Relaxed point defects in Zr2O2SSe (P21)

Each is one defect in a periodic cell, named by the atoms that it adds and removes. Nearby atoms may have rearranged, and its site needn't be the most stable one. Unless it was free, the lattice is the bulk crystal's, which may come from another functional.

One interstitial H atom (HO16S8Se8Zr16, charge -1), loosely relaxed in r2SCAN+rVV10:
49
Lattice="-5.7355 5.7669 5.7194 5.7355 5.7669 -5.7194 -5.7963 5.7669 -5.8204" pbc="T T T"
Se 0.453 10.956 -10.755
Zr -1.06 12.45 -9.037
Zr 0.925 9.936 -8.194
O -0.991 10.716 -7.835
S -3.465 12.036 -7.697
Se -0.543 8.132 -6.654
O -3.518 9.152 -6.711
Zr -2.064 10.505 -6.15
Zr -3.904 7.594 -5.373
Zr 1.913 7.662 -5.362
Zr -3.916 13.486 -5.33
Se 0.534 5.238 -4.886
O -2.349 6.294 -4.874
O 3.418 6.302 -4.873
Se -5.225 11.04 -4.907
O -2.38 12.139 -4.877
S -2.426 9.105 -3.868
O -5.2 8.094 -3.836
O 0.593 8.093 -3.755
O -5.215 13.925 -3.751
Zr -0.991 6.784 -3.334
Zr -6.775 12.607 -3.341
H -5.131 6.06 -2.755
Zr 1.03 3.898 -2.479
Zr -4.739 9.648 -2.534
Zr 1.058 9.689 -2.479
O -6.334 10.949 -2.091
O -0.583 10.964 -2.111
O -0.551 5.177 -2.046
S -9.11 12.009 -2.005
S -3.368 12.03 -1.984
S -3.184 6.313 -1.883
Se -6.267 8.079 -0.98
O -9.166 9.201 -1.011
O -3.445 9.214 -0.951
Se -0.543 2.343 -0.931
O -3.421 3.476 -0.947
Se -0.52 8.143 -0.934
Zr -7.639 10.521 -0.507
Zr -1.908 10.547 -0.506
Zr -1.861 4.748 -0.433
Zr -3.816 7.638 0.395
Se -5.239 5.251 0.794
O -2.287 6.307 0.923
S -8.144 9.17 1.843
S -2.369 3.347 1.894
S -2.41 9.12 1.861
O -5.163 8.072 1.963
Zr -6.794 6.821 2.366

One interstitial H atom (HO16S8Se8Zr16, atomic moments summing to 0.7 μB), loosely relaxed in r2SCAN+rVV10:
49
Lattice="-5.7355 5.7669 5.7194 5.7355 5.7669 -5.7194 -5.7963 5.7669 -5.8204" pbc="T T T"
Se 0.443 10.976 -10.69
Zr -1.081 12.524 -9.094
Zr 0.934 9.642 -8.288
O -0.678 10.914 -7.796
S -3.418 12.021 -7.731
Se -0.598 8.101 -6.672
O -3.492 9.196 -6.71
O 2.265 9.231 -6.693
O -3.467 14.965 -6.729
Zr -1.964 10.525 -6.217
Zr -3.899 7.641 -5.384
Zr 1.879 7.657 -5.352
Zr -3.912 13.414 -5.393
Se 0.506 5.244 -4.874
O -2.392 6.302 -4.858
O 3.395 6.315 -4.851
Se -5.278 10.995 -4.929
O -2.387 12.091 -4.893
S -2.425 9.138 -3.886
O -5.186 8.051 -3.774
O 0.576 8.102 -3.761
O -5.245 13.81 -3.802
Zr -6.856 12.534 -3.373
Zr -1.025 6.822 -3.347
Zr -1.086 12.571 -3.33
H -4.325 5.958 -2.78
Zr -4.749 9.674 -2.513
Zr 1.02 9.698 -2.466
Zr 1.002 3.931 -2.441
O -0.619 5.189 -2.056
O -6.37 10.94 -2.088
O -0.602 10.971 -2.072
S -9.146 12.016 -2.002
S -3.385 12.03 -1.97
S -3.258 6.421 -1.894
Se -6.312 8.115 -0.96
Se -0.56 2.353 -0.905
Se -0.543 8.132 -0.936
O -3.459 9.229 -0.927
Zr -7.683 10.526 -0.5
Zr -1.916 10.543 -0.479
Zr -1.914 4.748 -0.45
Zr -3.887 7.692 0.444
Se -5.238 5.266 0.837
O -2.352 6.325 0.876
S -8.192 9.136 1.837
S -2.388 3.364 1.878
S -2.403 9.14 1.908
O -5.211 8.105 2.002

One interstitial H atom (HO36S18Se18Zr36, charge +1), loosely relaxed in r2SCAN+rVV10:
109
Lattice="5.7659 -11.5338 0.0505 -0.0607 5.7669 -11.5398 11.5622 0 5.8709" pbc="T T T"
Zr 1.845 1.887 -11.084
O 3.368 0.552 -10.595
Se 0.478 5.237 -10.632
S 3.314 3.374 -9.589
O 6.306 -3.452 -9.45
Zr 4.685 -4.738 -9.034
Zr 4.671 1.032 -9.029
Zr 6.747 -1.855 -8.153
Zr 1.01 3.909 -8.219
Zr 6.759 3.91 -8.162
O 5.165 -6.329 -7.756
O 10.921 -6.336 -7.693
O 5.148 -0.562 -7.746
S 2.364 0.492 -7.664
S 8.138 -5.282 -7.611
S 8.137 0.48 -7.59
O 2.304 3.438 -6.651
Se 5.195 -3.407 -6.621
Se 10.983 -3.391 -6.58
O 8.06 -2.349 -6.593
Se 10.967 2.328 -6.6
Se 5.199 2.362 -6.618
O 8.071 3.438 -6.608
Zr 3.83 -0.991 -6.164
Zr 9.598 -6.764 -6.11
Zr 9.602 4.768 -6.115
Zr 9.51 -1.001 -5.99
Zr 7.622 -3.901 -5.257
Zr 1.875 1.889 -5.31
Zr 7.624 1.908 -5.257
Zr 13.408 -3.893 -5.194
Se 6.269 -6.3 -4.806
Se 12.039 -6.295 -4.756
O 9.174 -5.206 -4.779
Se 6.272 -0.523 -4.804
Se 12.01 -0.525 -4.794
O 3.41 0.558 -4.824
O 14.946 -5.214 -4.728
O 9.151 0.576 -4.728
S 9.109 -8.157 -3.763
S 3.352 -2.396 -3.821
S 9.109 3.384 -3.77
O 6.328 -9.221 -3.677
O 6.318 -3.457 -3.675
S 9.091 -2.402 -3.746
S 14.876 -2.395 -3.714
O 6.319 2.318 -3.674
O 12.084 -3.451 -3.627
O 12.09 2.318 -3.638
Zr 4.707 -4.747 -3.265
Zr 4.705 1.032 -3.255
Zr 10.475 -4.747 -3.212
Zr 10.48 1.048 -3.193
Zr 6.801 -7.627 -2.395
Zr 6.78 -1.858 -2.389
Zr 12.567 -1.852 -2.356
Zr 12.566 -7.622 -2.343
O 5.187 -6.334 -1.978
O 5.18 -0.563 -1.973
O 10.954 -6.33 -1.93
O 10.955 -0.564 -1.94
S 2.398 0.491 -1.885
S 8.161 -5.279 -1.846
S 13.932 -5.277 -1.798
S 8.159 0.491 -1.838
Se 5.242 -9.179 -0.851
O 2.338 -2.335 -0.885
Se 11 -9.167 -0.797
O 8.101 -8.095 -0.82
O 13.867 -8.088 -0.777
Se 5.22 -3.411 -0.85
Se 10.998 -3.404 -0.805
O 8.093 -2.325 -0.834
O 13.863 -2.324 -0.792
Se 11.002 2.365 -0.801
Zr 3.888 -6.759 -0.383
Zr 9.633 -6.754 -0.359
Zr 3.864 -0.994 -0.388
Zr 9.633 -0.988 -0.36
Zr 15.407 -6.758 -0.311
Zr 7.662 -9.657 0.498
Zr 13.446 -9.658 0.538
Zr 7.646 -3.873 0.495
Zr 13.458 -3.876 0.54
O 9.203 -10.97 0.997
Se 6.302 -6.289 0.971
Se 12.062 -6.27 1.029
O 9.18 -5.203 0.986
O 14.971 -5.219 1.039
Se 6.304 -0.529 0.964
Se 12.071 -0.519 1.006
O 9.209 0.553 0.989
S 9.138 -8.161 2.004
S 14.935 -8.175 2.04
S 9.129 -2.368 1.985
O 12.134 -9.227 2.127
O 6.356 -3.454 2.095
O 12.136 -3.402 2.117
Zr 10.494 -4.6 2.469
Zr 10.513 -10.523 2.563
Zr 10.516 1.016 2.557
H 10.255 -7.064 3.102
Zr 12.723 -7.704 3.413
Zr 12.613 -1.834 3.425
O 10.838 -6.471 3.701
O 10.983 -0.575 3.842
S 13.962 -11.049 3.978
S 13.936 -5.306 3.975
O 13.947 -8.121 5.001
